Relaxed structures: Im-3m Na(100) on I41md TaP(001)

5 cells of Na(100) on 8 of TaP(001), with [012] along [1-10]; the film is strained by +0.3% and +0.3% in the plane and +0.1% along its normal. The learned potential PET-MAD placed the film on the substrate, for up to three pairs of terminations. DFT then relaxed up to 6 Å on each side of the interface, with the rest of the substrate held and the rest of the film rigid, and the same atoms of each slab alone.

The interface (Na30P40Ta40), relaxed in r2SCAN+rVV10:
110
Lattice="6.6354 6.6354 0 -6.6354 6.6354 0 0 0 38.4" pbc="T T F"
P -1.655 4.965 6.992
P 1.663 4.965 6.992
P -4.973 8.282 6.992
P -1.655 8.282 6.992
P 1.663 8.282 6.992
P 4.98 8.282 6.992
P -1.655 11.6 6.992
P 1.663 11.6 6.992
Ta 0.007 3.304 7.907
Ta -3.311 6.622 7.907
Ta 0.007 6.622 7.907
Ta 3.324 6.622 7.907
Ta -3.311 9.94 7.907
Ta 0.007 9.94 7.907
Ta 3.324 9.94 7.907
Ta 0.007 13.258 7.907
P 0.003 1.648 9.846
P -3.315 4.966 9.846
P 0.003 4.966 9.846
P 3.32 4.966 9.846
P -3.315 8.284 9.846
P 0.003 8.284 9.846
P 3.32 8.284 9.846
P 0.003 11.601 9.846
Ta -1.658 3.307 10.813
Ta 1.66 3.307 10.813
Ta -4.976 6.625 10.813
Ta -1.658 6.625 10.813
Ta 1.66 6.625 10.813
Ta 4.978 6.625 10.813
Ta -1.658 9.943 10.813
Ta 1.66 9.943 10.813
P 0 0 12.688
P -3.318 3.318 12.688
P 0 3.318 12.688
P 3.318 3.318 12.688
P -3.318 6.635 12.688
P 0 6.635 12.688
P 3.318 6.635 12.688
P 0 9.953 12.688
Ta -1.659 1.659 13.631
Ta 1.659 1.659 13.631
Ta -4.977 4.976 13.631
Ta -1.659 4.976 13.631
Ta 1.659 4.976 13.631
Ta 4.976 4.976 13.631
Ta -1.659 8.294 13.631
Ta 1.659 8.294 13.631
P -1.657 3.317 15.518
P 1.658 3.317 15.52
P -4.977 6.637 15.519
P -1.658 6.636 15.519
P 1.659 6.635 15.519
P 4.976 6.636 15.519
P -1.66 9.953 15.518
P 1.66 9.953 15.517
Ta 0 1.66 16.464
Ta -3.317 4.976 16.458
Ta 0.001 4.975 16.463
Ta 3.316 4.975 16.462
Ta -3.318 8.295 16.463
Ta 0.001 8.296 16.459
Ta 3.318 8.295 16.461
Ta 0 11.611 16.458
P -1.66 1.664 18.381
P 1.656 1.671 18.392
P -4.974 4.975 18.377
P -1.66 4.972 18.378
P 1.659 4.974 18.385
P 4.975 4.976 18.377
P -1.655 8.302 18.38
P 1.66 8.294 18.376
Ta -0.009 3.323 19.221
Ta -3.313 6.637 19.173
Ta -0.002 6.638 19.198
Ta 3.32 6.638 19.209
Ta -3.308 9.957 19.21
Ta 0.005 9.959 19.2
Ta 3.313 9.954 19.212
Ta -0.002 13.266 19.181
Na -4.977 8.275 21.498
Na -4.956 4.97 21.6
Na -1.702 5.016 21.631
Na 1.652 5.019 21.626
Na -1.63 8.278 21.579
Na -1.613 11.633 21.644
Na 1.638 8.313 21.732
Na 4.963 8.254 21.654
Na -3.254 9.658 24.206
Na 0.036 3.289 24.253
Na -5.105 6.865 24.65
Na -3.152 3.448 24.77
Na 3.225 6.366 24.873
Na 0.051 10.509 24.892
Na -0.812 6.89 24.992
Na 0.445 4.438 27.277
Na -3.536 5.765 27.277
Na 5.754 7.092 27.277
Na 1.773 8.419 27.277
Na -2.209 9.746 27.277
Na 1.764 1.774 29.355
Na -2.217 3.101 29.355
Na 3.091 5.755 29.355
Na -0.89 7.082 29.355
Na 0.437 11.063 29.355
Na 0.439 4.431 31.463
Na -3.542 5.758 31.463
Na 5.747 7.085 31.463
Na 1.766 8.412 31.463
Na -2.215 9.739 31.463

The strained slab of Im-3m Na(100) alone (Na30), relaxed in r2SCAN+rVV10:
30
Lattice="6.6354 6.6354 0 -6.6354 6.6354 0 0 0 24" pbc="T T F"
Na 1.769 1.773 6.769
Na -2.209 3.091 6.77
Na 3.086 5.743 6.773
Na -0.893 7.065 6.761
Na 0.428 11.057 6.761
Na 0.431 4.412 8.918
Na -3.549 5.748 8.908
Na 5.751 7.076 8.907
Na 1.759 8.402 8.904
Na -2.215 9.72 8.907
Na 1.763 1.764 10.982
Na -2.226 3.087 10.974
Na 3.091 5.746 10.966
Na -0.894 7.072 10.973
Na 0.429 11.049 10.97
Na 0.436 4.416 13.053
Na -3.545 5.743 13.053
Na 5.745 7.07 13.053
Na 1.764 8.398 13.053
Na -2.218 9.725 13.053
Na -2.226 3.079 15.131
Na 3.082 5.733 15.131
Na -0.899 7.06 15.131
Na -4.88 8.387 15.131
Na 0.428 11.041 15.131
Na 0.43 4.409 17.239
Na -3.551 5.736 17.239
Na 5.738 7.063 17.239
Na 1.757 8.39 17.239
Na -2.224 9.717 17.239
